Relaxed surfaces of Pd5PbSe2 (I4/mmm)

Miller indices refer to the conventional cell with roughly a = 4.1 Å, c = 18.9 Å. A slab's termination, or an adsorbate's site, needn't be the most stable one. Unless it was free, the lattice is the bulk crystal's, which may come from another functional.

A (001) slab (1 Pb, 5 Pd and 2 Se atoms), relaxed in r2SCAN:
8
Lattice="4.0448 0 0 0 4.0448 0 0 0 21.4543" pbc="T T F"
Se 0 0 7.221
Pd 2.022 0 8.663
Pd 0 2.022 8.663
Pd 0 0 10.727
Pb 2.022 2.022 10.727
Pd 2.022 0 12.791
Pd 0 2.022 12.791
Se 0 0 14.233

A (001) slab with OH added as an adsorbate (1 H, 1 O, 4 Pb, 20 Pd and 8 Se atoms), relaxed in r2SCAN with the first 20 atoms held:
34
Lattice="8.0896 0 0 0 8.0896 0 0 0 21.4543" pbc="T T F"
Se 0 0 5.971
Se 4.045 0 5.971
Se 0 4.045 5.971
Se 4.045 4.045 5.971
Pd 2.022 0 7.413
Pd 6.067 0 7.413
Pd 0 2.022 7.413
Pd 4.045 2.022 7.413
Pd 2.022 4.045 7.413
Pd 6.067 4.045 7.413
Pd 0 6.067 7.413
Pd 4.045 6.067 7.413
Pd 0 0 9.477
Pd 4.045 0 9.477
Pb 2.022 2.022 9.477
Pb 6.067 2.022 9.477
Pd 0 4.045 9.477
Pd 4.045 4.045 9.477
Pb 2.022 6.067 9.477
Pb 6.067 6.067 9.477
Pd 0 6.078 11.439
Pd 0 2.021 11.524
Pd 4.045 2.034 11.54
Pd 2.03 4.07 11.539
Pd 6.059 4.07 11.539
Pd 4.045 6.088 11.548
Pd 1.995 0.003 11.602
Pd 6.095 0.003 11.602
Se 4.045 0.006 12.984
Se 0 4.112 12.955
Se 4.045 4.053 12.985
Se 0 0.121 13.128
H 0 2.096 14.396
O 0 1.164 14.665

A (001) slab with OH added as an adsorbate (1 H, 1 O, 4 Pb, 20 Pd and 8 Se atoms), relaxed in r2SCAN with the first 20 atoms held:
34
Lattice="8.0896 0 0 0 8.0896 0 0 0 21.4543" pbc="T T F"
Se 0 0 5.971
Se 4.045 0 5.971
Se 0 4.045 5.971
Se 4.045 4.045 5.971
Pd 2.022 0 7.413
Pd 6.067 0 7.413
Pd 0 2.022 7.413
Pd 4.045 2.022 7.413
Pd 2.022 4.045 7.413
Pd 6.067 4.045 7.413
Pd 0 6.067 7.413
Pd 4.045 6.067 7.413
Pd 0 0 9.477
Pd 4.045 0 9.477
Pb 2.022 2.022 9.477
Pb 6.067 2.022 9.477
Pd 0 4.045 9.477
Pd 4.045 4.045 9.477
Pb 2.022 6.067 9.477
Pb 6.067 6.067 9.477
Pd 4.052 2.022 11.537
Pd 8.075 2.022 11.484
Pd 8.086 6.067 11.526
Pd 2.019 4.06 11.559
Pd 6.079 4.059 11.571
Pd 4.061 6.067 11.551
Pd 2.019 8.075 11.559
Pd 6.079 8.075 11.571
Se 0.018 0.01 13.007
Se 4.044 0 12.987
Se 0.018 4.034 13.007
Se 4.044 4.045 12.987
O 0.371 2.022 14.224
H 7.789 2.022 14.922

A (001) slab with O2H added as an adsorbate (1 H, 2 O, 4 Pb, 20 Pd and 8 Se atoms), relaxed in r2SCAN with the first 20 atoms held:
35
Lattice="8.0896 0 0 0 8.0896 0 0 0 21.4543" pbc="T T F"
Se 0 0 5.971
Se 4.045 0 5.971
Se 0 4.045 5.971
Se 4.045 4.045 5.971
Pd 2.022 0 7.413
Pd 6.067 0 7.413
Pd 0 2.022 7.413
Pd 4.045 2.022 7.413
Pd 2.022 4.045 7.413
Pd 6.067 4.045 7.413
Pd 0 6.067 7.413
Pd 4.045 6.067 7.413
Pd 0 0 9.477
Pd 4.045 0 9.477
Pb 2.022 2.022 9.477
Pb 6.067 2.022 9.477
Pd 0 4.045 9.477
Pd 4.045 4.045 9.477
Pb 2.022 6.067 9.477
Pb 6.067 6.067 9.477
Pd 4.056 2.022 11.525
Pd 8.083 2.032 11.531
Pd 2.017 4.074 11.542
Pd 6.064 4.075 11.542
Pd 4.049 6.084 11.506
Pd 8.063 6.074 11.546
Pd 2.038 8.07 11.556
Pd 6.032 8.08 11.568
Se 8.081 0.009 12.972
Se 0 4.042 12.986
Se 4.042 4.059 12.962
Se 3.961 0.114 13.089
O 3.143 1.482 14.359
H 1.685 0.676 15.21
O 2.612 0.8 15.472

A (001) slab with O2H added as an adsorbate (1 H, 2 O, 4 Pb, 20 Pd and 8 Se atoms), relaxed in r2SCAN with the first 20 atoms held:
35
Lattice="8.0896 0 0 0 8.0896 0 0 0 21.4543" pbc="T T F"
Se 0 0 5.971
Se 4.045 0 5.971
Se 0 4.045 5.971
Se 4.045 4.045 5.971
Pd 2.022 0 7.413
Pd 6.067 0 7.413
Pd 0 2.022 7.413
Pd 4.045 2.022 7.413
Pd 2.022 4.045 7.413
Pd 6.067 4.045 7.413
Pd 0 6.067 7.413
Pd 4.045 6.067 7.413
Pd 0 0 9.477
Pd 4.045 0 9.477
Pb 2.022 2.022 9.477
Pb 6.067 2.022 9.477
Pd 0 4.045 9.477
Pd 4.045 4.045 9.477
Pb 2.022 6.067 9.477
Pb 6.067 6.067 9.477
Pd 4.025 2.034 11.536
Pd 2.012 4.071 11.542
Pd 6.055 4.069 11.541
Pd 0.003 6.083 11.528
Pd 4.019 6.07 11.538
Pd 1.999 8.082 11.523
Pd 0.006 2.019 11.563
Pd 6.072 8.08 11.557
Se 4.032 4.052 12.984
Se 8.085 4.054 12.962
Se 4.023 8.087 12.969
Se 8.012 0.08 13.075
H 5.484 1.591 14.42
O 6.36 1.974 14.614
O 7.168 0.843 14.756
